Relaxed point defects in In2GeSe4 (I222)

Each is one defect in a periodic cell, named by the atoms that it adds and removes. Nearby atoms may have rearranged, and its site needn't be the most stable one. Unless it was free, the lattice is the bulk crystal's, which may come from another functional.

One Se vacancy (Ge9In18Se35), relaxed in r2SCAN+rVV10:
62
Lattice="3.9609 -3.9224 -9.789 11.8826 3.9224 -22.8409 15.8435 -7.8448 -6.526" pbc="T T T"
Se 25.067 -5.219 -34.411
Se 29.037 -6.467 -34.035
In 23.627 -3.912 -32.686
Ge 27.722 -7.842 -32.594
In 15.991 -0.127 -32.438
Se 26.426 -6.509 -31.114
Se 22.502 -5.251 -30.788
In 19.812 -3.882 -29.32
Ge 23.816 -3.919 -29.316
Se 22.555 -2.482 -27.918
Se 25.073 -5.289 -27.838
Se 18.538 -1.329 -27.584
Se 21.121 -6.491 -27.539
In 23.765 -7.864 -26.235
In 15.884 0.091 -26.242
In 23.777 -3.854 -26.075
Se 13.196 -1.374 -24.645
Se 22.459 -5.237 -24.307
Se 17.162 -2.518 -24.271
In 19.833 -3.881 -22.899
In 19.841 -7.811 -22.804
Ge 15.85 -3.869 -22.816
In 11.885 -0.073 -22.818
Se 22.574 -10.283 -21.462
Se 17.163 -5.214 -21.353
Se 14.53 -2.534 -21.359
Se 21.092 -6.395 -21.001
Se 10.586 -1.381 -20.989
Se 13.215 1.32 -21.038
In 15.804 -3.895 -19.552
Ge 11.878 0.004 -19.555
Ge 19.812 -7.762 -19.544
Se 18.362 -6.453 -18.141
Se 13.203 -1.331 -18.1
Se 10.571 1.349 -18.092
Se 21.003 -9.052 -17.961
Se 14.528 -5.259 -17.747
In 18.787 -8.519 -16.639
Ge 15.848 -3.928 -16.291
In 11.935 0.041 -16.297
In 11.846 -3.978 -16.036
Se 17.175 -5.252 -14.815
Se 14.546 -2.564 -14.828
Se 13.254 -6.493 -14.558
Se 10.605 -1.318 -14.501
Se 18.594 -9.23 -14.247
In 7.88 -0.072 -13.195
Ge 11.925 -7.803 -13.084
In 7.871 -3.899 -13.148
In 16.087 -7.771 -12.898
Se 10.593 -6.412 -11.656
Se 9.206 -2.548 -11.312
Se 14.572 -5.235 -11.22
In 11.854 -3.842 -10.018
Ge 7.93 -3.899 -9.836
Se 9.232 -5.264 -8.371
Se 6.634 -2.542 -8.354
Se 13.284 -6.622 -8.029
Ge 4.385 0.302 -6.75
In 7.944 -3.9 -6.566
Se 5.243 -1.379 -5.061
Se 2.637 -1.316 -1.489
